Relaxed structures from a DFT study of CH3CHC adsorbed on Si-terminated TaSi2(10-12)

They can include metastable forms and reference structures, such as a clean host or a free molecule. Learned potentials proposed many of the starting structures, and made any amorphous part.

A slab (C3H4Si60Ta27), relaxed in rev-vdW-DF2 with the first 45 atoms held:
94
Lattice="14.3049 0 0 -4.6427 10.6756 0 0 0 25" pbc="T T F"
Si 10.787 1.638 6
Si 6.519 2.264 6.038
Si -0.298 5.197 6
Si 9.74 5.822 6.038
Si 2.923 8.755 6
Si -1.344 9.381 6.038
Si 13.721 0.529 6.488
Si 2.636 4.087 6.488
Si 5.857 7.646 6.488
Ta 8.317 0.564 6.88
Si 4.068 1.101 6.86
Ta 11.538 4.123 6.88
Si 7.289 4.66 6.86
Ta 0.454 7.681 6.88
Si 10.509 8.218 6.86
Ta 0.257 3.004 7.31
Ta 3.478 6.563 7.31
Ta 6.698 10.121 7.31
Ta 1.67 0.107 7.74
Ta 4.891 3.665 7.74
Ta 8.112 7.224 7.74
Si 9.069 3.049 7.759
Si -2.015 6.607 7.759
Si 1.205 10.166 7.759
Si 12.182 1.921 8.132
Si 1.098 5.48 8.132
Si 4.319 9.038 8.132
Si 6.761 2.045 8.581
Si 2.493 2.671 8.62
Si 9.981 5.604 8.581
Si 5.714 6.229 8.62
Si -1.103 9.162 8.581
Si 8.935 9.788 8.62
Si 9.695 0.936 9.069
Si -1.389 4.494 9.069
Si 1.831 8.053 9.069
Si 0.042 1.508 9.442
Si 3.263 5.067 9.442
Si 6.483 8.625 9.442
Ta 4.291 0.971 9.461
Ta 7.512 4.53 9.461
Ta 10.733 8.088 9.461
Ta 10.536 3.411 9.891
Ta -0.548 6.97 9.891
Ta 2.672 10.528 9.891
Ta 11.949 0.514 10.296
Si 5.041 3.439 10.311
Ta 0.868 4.073 10.301
Si 8.27 7 10.339
Ta 4.084 7.625 10.29
Si -2.81 10.558 10.318
Si 8.179 2.319 10.686
Si 11.413 5.868 10.683
Si 0.318 9.439 10.695
Si 12.775 3.086 11.169
Si 1.697 6.643 11.172
Si 9.149 9.587 11.226
Si 4.92 10.178 11.156
Si 2.703 2.452 11.252
Si 5.935 6.024 11.263
Si 5.652 1.34 11.707
Si 8.872 4.913 11.698
Si -2.199 8.442 11.703
Ta 0.277 1.42 12.024
Ta 3.506 4.961 12.027
Ta 6.747 8.501 12.069
Si 10.395 1.933 12.198
Si -0.674 5.478 12.204
Si 2.545 9.037 12.203
Ta 3.34 0.224 12.393
Ta 6.549 3.748 12.39
Ta 9.75 7.373 12.45
Ta 7.921 0.907 12.828
Ta 11.131 4.487 12.835
Ta 0.05 8.032 12.844
Si 12.154 0.326 12.929
Si 1.131 3.821 12.945
Si 4.327 7.389 12.924
Si 4.14 2.651 13.237
Si -3.627 9.827 13.155
Si 7.245 6.002 13.376
Si 12.775 2.675 13.578
Si 8.882 3.294 13.628
Si 1.678 6.202 13.572
Si -2.192 6.85 13.619
Si 4.951 9.792 13.578
Si 1.023 10.422 13.621
C 7.907 7.658 13.757
C 8.817 8.165 14.694
H 8.806 9.26 14.818
H 9.407 6.34 15.709
C 9.311 7.418 15.905
H 10.281 7.799 16.255
H 8.583 7.557 16.726

A slab (C3H4Si60Ta27), relaxed in rev-vdW-DF2 with the first 45 atoms held:
94
Lattice="14.3049 0 0 -4.6427 10.6756 0 0 0 25" pbc="T T F"
Si 10.787 1.638 6
Si 6.519 2.264 6.038
Si -0.298 5.197 6
Si 9.74 5.822 6.038
Si 2.923 8.755 6
Si -1.344 9.381 6.038
Si 13.721 0.529 6.488
Si 2.636 4.087 6.488
Si 5.857 7.646 6.488
Ta 8.317 0.564 6.88
Si 4.068 1.101 6.86
Ta 11.538 4.123 6.88
Si 7.289 4.66 6.86
Ta 0.454 7.681 6.88
Si 10.509 8.218 6.86
Ta 0.257 3.004 7.31
Ta 3.478 6.563 7.31
Ta 6.698 10.121 7.31
Ta 1.67 0.107 7.74
Ta 4.891 3.665 7.74
Ta 8.112 7.224 7.74
Si 9.069 3.049 7.759
Si -2.015 6.607 7.759
Si 1.205 10.166 7.759
Si 12.182 1.921 8.132
Si 1.098 5.48 8.132
Si 4.319 9.038 8.132
Si 6.761 2.045 8.581
Si 2.493 2.671 8.62
Si 9.981 5.604 8.581
Si 5.714 6.229 8.62
Si -1.103 9.162 8.581
Si 8.935 9.788 8.62
Si 9.695 0.936 9.069
Si -1.389 4.494 9.069
Si 1.831 8.053 9.069
Si 0.042 1.508 9.442
Si 3.263 5.067 9.442
Si 6.483 8.625 9.442
Ta 4.291 0.971 9.461
Ta 7.512 4.53 9.461
Ta 10.733 8.088 9.461
Ta 10.536 3.411 9.891
Ta -0.548 6.97 9.891
Ta 2.672 10.528 9.891
Ta 11.951 0.512 10.299
Si 5.047 3.447 10.337
Ta 0.862 4.066 10.295
Si 8.269 6.998 10.312
Ta 4.091 7.636 10.292
Si -2.827 10.552 10.306
Si 8.194 2.307 10.685
Si 11.397 5.881 10.693
Si 0.318 9.433 10.682
Si 2.711 2.457 11.23
Si 12.777 3.078 11.172
Si 5.941 6.028 11.245
Si 1.711 6.611 11.152
Si 9.142 9.571 11.25
Si 4.912 10.199 11.167
Si 5.64 1.363 11.713
Si 8.87 4.903 11.713
Si -2.221 8.455 11.706
Ta 0.286 1.403 12.026
Ta 6.726 8.536 12.023
Ta 3.527 4.958 12.13
Si 10.4 1.93 12.209
Si -0.682 5.481 12.213
Si 2.521 9.057 12.185
Ta 3.324 0.183 12.376
Ta 6.525 3.802 12.438
Ta 9.766 7.341 12.384
Ta 7.907 0.928 12.837
Ta 11.131 4.475 12.839
Ta 0.045 8.033 12.829
Si 12.219 0.27 12.94
Si 1.107 3.838 12.925
Si 4.299 7.491 12.906
Si 7.423 6.249 13.229
Si -3.723 9.766 13.236
Si 3.988 2.424 13.348
Si 12.766 2.653 13.576
Si 8.867 3.318 13.63
Si 1.722 6.272 13.559
Si -2.217 6.869 13.624
Si 4.946 9.829 13.581
Si 1.015 10.402 13.631
C 4.845 3.988 13.825
C 4.374 4.89 14.765
H 4.966 5.807 14.908
H 2.709 3.782 15.608
C 3.405 4.595 15.868
H 2.829 5.483 16.172
H 3.984 4.274 16.753

A slab (C3H4Si60Ta27), relaxed in rev-vdW-DF2 with the first 45 atoms held:
94
Lattice="14.3049 0 0 -4.6427 10.6756 0 0 0 25" pbc="T T F"
Si 10.787 1.638 6
Si 6.519 2.264 6.038
Si -0.298 5.197 6
Si 9.74 5.822 6.038
Si 2.923 8.755 6
Si -1.344 9.381 6.038
Si 13.721 0.529 6.488
Si 2.636 4.087 6.488
Si 5.857 7.646 6.488
Ta 8.317 0.564 6.88
Si 4.068 1.101 6.86
Ta 11.538 4.123 6.88
Si 7.289 4.66 6.86
Ta 0.454 7.681 6.88
Si 10.509 8.218 6.86
Ta 0.257 3.004 7.31
Ta 3.478 6.563 7.31
Ta 6.698 10.121 7.31
Ta 1.67 0.107 7.74
Ta 4.891 3.665 7.74
Ta 8.112 7.224 7.74
Si 9.069 3.049 7.759
Si -2.015 6.607 7.759
Si 1.205 10.166 7.759
Si 12.182 1.921 8.132
Si 1.098 5.48 8.132
Si 4.319 9.038 8.132
Si 6.761 2.045 8.581
Si 2.493 2.671 8.62
Si 9.981 5.604 8.581
Si 5.714 6.229 8.62
Si -1.103 9.162 8.581
Si 8.935 9.788 8.62
Si 9.695 0.936 9.069
Si -1.389 4.494 9.069
Si 1.831 8.053 9.069
Si 0.042 1.508 9.442
Si 3.263 5.067 9.442
Si 6.483 8.625 9.442
Ta 4.291 0.971 9.461
Ta 7.512 4.53 9.461
Ta 10.733 8.088 9.461
Ta 10.536 3.411 9.891
Ta -0.548 6.97 9.891
Ta 2.672 10.528 9.891
Ta 11.953 0.515 10.305
Si 5.047 3.443 10.313
Ta 0.867 4.085 10.303
Si 8.269 6.997 10.312
Ta 4.082 7.632 10.303
Si -2.813 10.586 10.308
Si 8.176 2.325 10.696
Si 11.399 5.88 10.697
Si 0.313 9.443 10.697
Si 2.708 2.464 11.244
Si 12.766 3.069 11.227
Si 1.692 6.645 11.171
Si 4.904 10.2 11.167
Si 5.909 6.008 11.263
Si 9.14 9.588 11.325
Si 5.637 1.373 11.722
Si 8.869 4.91 11.735
Si -2.22 8.463 11.719
Ta 0.29 1.422 11.964
Ta 3.491 4.963 12.035
Ta 6.71 8.512 12.001
Si 10.387 1.951 12.224
Si -0.709 5.538 12.175
Si 2.518 9.05 12.197
Ta 3.319 0.226 12.386
Ta 6.538 3.787 12.393
Ta 9.755 7.328 12.38
Ta 7.902 0.92 12.836
Ta 11.156 4.474 12.838
Ta 0.032 8.054 12.846
Si 1.036 3.9 12.948
Si 4.332 7.405 12.942
Si 11.978 0.225 12.964
Si 7.374 6.229 13.239
Si 4.105 2.659 13.256
Si -3.71 9.89 13.359
Si 8.867 3.319 13.64
Si 1.693 6.253 13.581
Si -2.247 6.894 13.644
Si 4.927 9.782 13.581
Si 0.996 10.449 13.618
Si 13.075 2.822 13.742
C 13.425 0.942 13.891
C 14.22 0.074 14.848
H 8.092 9.233 15.336
H 0.696 0.666 15.356
C 8.802 9.904 15.844
H 9.484 9.283 16.444
H 8.227 10.55 16.53

A slab (C3H4Si60Ta27), relaxed in rev-vdW-DF2 with the first 45 atoms held:
94
Lattice="14.3049 0 0 -4.6427 10.6756 0 0 0 25" pbc="T T F"
Si 10.787 1.638 6
Si 6.519 2.264 6.038
Si -0.298 5.197 6
Si 9.74 5.822 6.038
Si 2.923 8.755 6
Si -1.344 9.381 6.038
Si 13.721 0.529 6.488
Si 2.636 4.087 6.488
Si 5.857 7.646 6.488
Ta 8.317 0.564 6.88
Si 4.068 1.101 6.86
Ta 11.538 4.123 6.88
Si 7.289 4.66 6.86
Ta 0.454 7.681 6.88
Si 10.509 8.218 6.86
Ta 0.257 3.004 7.31
Ta 3.478 6.563 7.31
Ta 6.698 10.121 7.31
Ta 1.67 0.107 7.74
Ta 4.891 3.665 7.74
Ta 8.112 7.224 7.74
Si 9.069 3.049 7.759
Si -2.015 6.607 7.759
Si 1.205 10.166 7.759
Si 12.182 1.921 8.132
Si 1.098 5.48 8.132
Si 4.319 9.038 8.132
Si 6.761 2.045 8.581
Si 2.493 2.671 8.62
Si 9.981 5.604 8.581
Si 5.714 6.229 8.62
Si -1.103 9.162 8.581
Si 8.935 9.788 8.62
Si 9.695 0.936 9.069
Si -1.389 4.494 9.069
Si 1.831 8.053 9.069
Si 0.042 1.508 9.442
Si 3.263 5.067 9.442
Si 6.483 8.625 9.442
Ta 4.291 0.971 9.461
Ta 7.512 4.53 9.461
Ta 10.733 8.088 9.461
Ta 10.536 3.411 9.891
Ta -0.548 6.97 9.891
Ta 2.672 10.528 9.891
Ta 11.949 0.516 10.29
Si 5.04 3.437 10.308
Ta 0.867 4.074 10.302
Si 8.27 7.001 10.345
Ta 4.084 7.624 10.291
Si -2.811 10.557 10.316
Si 8.18 2.317 10.683
Si 11.409 5.872 10.686
Si 0.32 9.437 10.694
Si 2.703 2.453 11.25
Si 12.774 3.086 11.169
Si 5.935 6.021 11.247
Si 1.695 6.641 11.173
Si 9.145 9.586 11.232
Si 4.925 10.171 11.158
Si 5.653 1.336 11.704
Si 8.872 4.912 11.699
Si -2.196 8.438 11.7
Ta 0.278 1.423 12.019
Ta 3.507 4.96 12.026
Ta 6.755 8.502 12.106
Si 10.389 1.94 12.19
Si -0.678 5.479 12.209
Si 2.546 9.036 12.207
Ta 3.342 0.224 12.387
Ta 6.549 3.74 12.378
Ta 9.753 7.374 12.464
Ta 7.921 0.908 12.828
Ta 11.129 4.489 12.835
Ta 0.051 8.034 12.847
Si 12.142 0.338 12.909
Si 1.132 3.826 12.945
Si 4.33 7.39 12.925
Si -3.611 9.836 13.14
Si 4.142 2.649 13.233
Si 7.208 5.989 13.348
Si 12.774 2.671 13.58
Si 8.882 3.294 13.63
Si 1.681 6.205 13.574
Si -2.198 6.861 13.632
Si 4.953 9.803 13.585
Si 1.022 10.424 13.622
C 7.899 7.62 13.795
C 8.824 7.91 14.813
H 8.564 10.074 15.037
H 9.236 7.06 15.375
C 8.86 9.185 15.614
H 9.844 9.363 16.07
H 8.128 9.083 16.438
